Relaxed structures from a DFT study of the aqueous equilibrium [VCl5(H2O)] + Cl⁻ ⇌ [VCl6]⁻ + H2O

They can include metastable forms and fragments. Learned potentials proposed many of the starting structures.

A dissolved species (5 Cl, 2 H, 1 O and 1 V atoms, singlet), relaxed in B3LYP-D4 in a continuum of water:
9
pbc="F F F"
V -0.519 0.233 0.444
Cl -1.72 -1.313 -0.641
Cl -2.107 1.119 1.596
Cl -0.752 1.608 -1.317
Cl 0.033 -1.308 1.967
Cl 1.168 1.513 1.178
O 1.117 -0.686 -0.736
H 1.903 -0.131 -0.879
H 0.877 -1.034 -1.612

A dissolved species (5 Cl and 1 V atoms, singlet), relaxed in B3LYP-D4 in a continuum of water:
6
pbc="F F F"
V 0 0 0
Cl 0.883 -1.663 -1.059
Cl -0.605 1.766 -1.085
Cl -0.278 -0.098 2.14
Cl -2.026 -0.884 -0.302
Cl 2.027 0.879 0.306

A dissolved species (5 Cl, 2 H, 1 O and 1 V atoms, singlet), relaxed in B3LYP-D4 in a continuum of water:
9
pbc="F F F"
V -0.213 0.307 -0.617
Cl -0.712 1.992 0.774
Cl -2.285 -0.487 -0.341
Cl -0.612 1.31 -2.48
Cl 1.949 0.907 -0.517
Cl 0.405 -1.679 -1.445
O 0.187 -0.733 1.298
H 0.433 -0.17 2.052
H 0.849 -1.447 1.275

A dissolved species with 12 outer waters (5 Cl, 26 H, 13 O and 1 V atoms, singlet), relaxed in B3LYP-D4 in a continuum of water:
45
pbc="F F F"
V -1.143 2.884 -0.379
Cl -1.567 3.151 1.804
Cl -3.291 2.415 -0.793
Cl -1.417 5.028 -0.888
Cl 1.138 3.409 0.065
Cl -0.544 2.283 -2.45
O -0.701 1.061 0.094
H -0.58 0.711 1.07
H -0.135 0.414 -0.513
O -2.466 -1.339 3.125
H -2.301 -1.981 2.394
H -3.315 -0.924 2.906
O -2.703 -1.076 -0.859
H -2.326 -0.236 -0.55
H -2.16 -1.314 -1.644
O -0.274 0.064 2.371
H -1.11 -0.332 2.735
H 0.264 -0.709 2.096
O 0.682 -0.576 -1.188
H 0.234 -1.031 -1.943
H 1.538 -0.157 -1.468
O -1.656 -2.88 0.924
H -0.724 -2.591 1.037
H -2.045 -2.216 0.299
O 1.065 -1.999 1.065
H 0.992 -1.623 0.151
H 1.58 -2.816 0.996
O -0.992 -4.376 -1.385
H -0.136 -4.809 -1.247
H -1.222 -3.981 -0.513
O -0.916 -2.031 -2.782
H -0.892 -2.945 -2.398
H -1.005 -2.133 -3.742
O 3.043 0.674 -1.363
H 2.844 1.621 -1.428
H 3.166 0.506 -0.393
O 3.221 -0.014 1.298
H 2.56 -0.735 1.311
H 2.826 0.67 1.887
O 1.85 1.809 2.935
H 1.038 1.258 2.912
H 1.675 2.509 2.283
O 2.238 5.078 -2.605
H 1.796 4.695 -3.378
H 1.87 4.585 -1.85

A dissolved species with 12 outer waters (5 Cl, 26 H, 13 O and 1 V atoms, singlet), relaxed in B3LYP-D4 in a continuum of water:
45
pbc="F F F"
V -1.038 0.907 4.732
Cl -2.797 -0.119 3.763
Cl -1.956 2.904 4.248
Cl -1.886 0.825 6.762
Cl -0.019 -1.109 4.915
Cl 0.868 1.911 5.412
O -0.222 1.023 2.886
H -0.829 0.966 2.021
H 0.647 0.556 2.722
O 0.399 2.095 -0.673
H 0.997 1.312 -0.617
H 0.662 2.659 0.087
O -1.603 1.02 0.814
H -1.846 0.11 0.507
H -0.954 1.381 0.153
O 2.387 -0.484 -4.363
H 2.53 -1.29 -4.883
H 1.445 -0.539 -4.051
O -0.104 -0.541 -3.319
H -0.068 -1.167 -2.562
H -0.958 -0.73 -3.775
O 1.911 -0.184 -0.34
H 2.176 -0.157 0.604
H 2.731 -0.241 -0.893
O -2.24 -1.506 -0.024
H -2.482 -2.072 0.725
H -1.354 -1.829 -0.335
O 3.959 -0.408 -2.122
H 4.518 0.38 -2.197
H 3.427 -0.429 -2.959
O 0.182 -2.099 -1.018
H 0.878 -1.464 -0.691
H 0.592 -2.976 -1.032
O 2.172 -0.046 2.425
H 2.351 -0.903 2.845
H 2.837 0.558 2.796
O -2.572 -1.104 -4.444
H -2.962 -0.334 -4.886
H -3.123 -1.242 -3.632
O -4.003 -1.508 -2.14
H -3.391 -1.547 -1.365
H -4.46 -2.363 -2.143
O 0.875 3.475 1.743
H 0.524 2.742 2.285
H 1.8 3.564 2.02

A dissolved species (6 Cl and 1 V atoms, charge -1, singlet), relaxed in B3LYP-D4 in a continuum of water:
7
pbc="F F F"
V 0 0 0
Cl 1.873 0.147 1.288
Cl 1.259 -0.747 -1.746
Cl 0.31 2.147 -0.696
Cl -1.259 0.747 1.746
Cl -1.873 -0.147 -1.288
Cl -0.31 -2.147 0.696

A dissolved species with 12 outer waters (6 Cl, 24 H, 12 O and 1 V atoms, charge -1, singlet), relaxed in B3LYP-D4 in a continuum of water:
43
pbc="F F F"
V -0.434 1.582 -4.672
Cl 0.168 3.675 -5.277
Cl 0.459 0.714 -6.544
Cl -2.442 1.852 -5.682
Cl -1.371 2.442 -2.718
Cl -1.067 -0.511 -3.99
Cl 1.533 1.332 -3.56
O -3.03 -1.346 -1.259
H -2.71 -0.782 -1.981
H -2.811 -0.848 -0.436
O -2.749 1.669 2.922
H -1.869 2.046 3.184
H -3.257 2.422 2.583
O -0.268 2.606 3.583
H 0.389 2.098 3.039
H -0.037 2.41 4.504
O 3.978 0.981 0.825
H 3.112 1.189 1.252
H 3.988 1.503 0.009
O -0.862 -2.427 1.951
H -1.364 -1.599 1.722
H -1.399 -2.889 2.612
O 1.465 1.214 1.995
H 0.977 1.148 1.141
H 1.486 0.277 2.325
O 3.267 -1.711 0.45
H 2.565 -1.697 -0.238
H 3.586 -0.781 0.5
O 1.632 -1.432 2.696
H 2.218 -1.643 1.93
H 0.761 -1.83 2.469
O 1.15 -1.573 -1.355
H 1.302 -1.568 -2.312
H 0.398 -2.209 -1.199
O -0.943 -3.161 -0.753
H -0.907 -3.061 0.225
H -1.708 -2.596 -1.014
O -2.042 -0.181 1.034
H -1.262 0.211 0.57
H -2.345 0.501 1.684
O 0.127 0.738 -0.354
H 0.511 -0.069 -0.783
H -0.198 1.302 -1.078

A dissolved species with 12 outer waters (6 Cl, 24 H, 12 O and 1 V atoms, charge -1, singlet), relaxed in B3LYP-D4 in a continuum of water:
43
pbc="F F F"
V -1.7 -0.572 -2.313
Cl -0.744 -0.292 -0.306
Cl -0.13 -2.05 -2.934
Cl -0.426 1.16 -3.173
Cl -3.274 1.084 -1.702
Cl -2.744 -0.716 -4.317
Cl -3.057 -2.155 -1.492
O 1.479 2.713 0.077
H 1.828 2.015 -0.521
H 1.525 2.314 0.981
O -4.63 -0.115 1.118
H -4.237 0.178 0.277
H -3.862 -0.207 1.736
O 1.777 -1.12 2.329
H 0.959 -1.602 2.521
H 1.999 -1.358 1.397
O 4.94 -2.233 -1.092
H 5.01 -1.476 -1.726
H 5.035 -3.03 -1.636
O 4.918 0.022 -2.669
H 4.018 0.332 -2.402
H 4.854 -0.15 -3.621
O 2.445 0.696 -1.642
H 2.342 -0.156 -1.149
H 1.709 0.709 -2.278
O -1.226 3.14 0.1
H -0.26 2.958 -0.036
H -1.699 2.548 -0.509
O -2.55 -0.311 2.891
H -1.893 -0.973 2.631
H -2.092 0.561 2.796
O -1.356 2.135 2.622
H -1.699 2.816 3.219
H -1.395 2.529 1.709
O 2.406 -1.689 -0.293
H 3.314 -1.999 -0.551
H 1.788 -2.318 -0.696
O 1.396 1.616 2.615
H 0.43 1.764 2.725
H 1.502 0.641 2.516
O -5.961 -2.516 0.898
H -5.293 -3.216 0.938
H -5.445 -1.675 0.96
